Relaxed crystal structures

Mg4GeSi (R-3m), relaxed in r2SCAN+rVV10:
{"group": "R-3m", "cell": {"a": 4.476, "c": 21.927}, "sites": [["Mg", "6c", 0, 0, 0.1252], ["Mg", "6c", 0, 0, 0.3752], ["Ge", "3a", 0, 0, 0], ["Si", "3b", 0, 0, 0.5]]}

Li2MgSi (P-43m), relaxed in r2SCAN+rVV10:
{"group": "P-43m", "cell": {"a": 6.332}, "sites": [["Li", "1a", 0, 0, 0], ["Li", "3d", 0.5, 0, 0], ["Li", "4e", 0.2268, 0.2268, 0.2268], ["Mg", "1b", 0.5, 0.5, 0.5], ["Mg", "3c", 0, 0.5, 0.5], ["Si", "4e", 0.7522, 0.7522, 0.7522]]}

BaMgSi (Pnma), relaxed in r2SCAN+rVV10:
{"group": "Pnma", "cell": {"a": 8.216, "b": 4.792, "c": 8.349}, "sites": [["Ba", "4c", 0.0115, 0.25, 0.1793], ["Mg", "4c", 0.1434, 0.25, 0.5699], ["Si", "4c", 0.3006, 0.25, 0.892]]}

K2Mg3SiP4 (C222), relaxed in r2SCAN+rVV10:
{"group": "C222", "cell": {"a": 5.879, "b": 13.682, "c": 5.885}, "sites": [["K", "4k", 0.25, 0.25, 0.2612], ["Mg", "2a", 0, 0, 0], ["Mg", "2b", 0, 0.5, 0], ["Mg", "2c", 0.5, 0, 0.5], ["Si", "2d", 0, 0, 0.5], ["P", "8l", 0.2245, 0.1007, 0.7249]]}
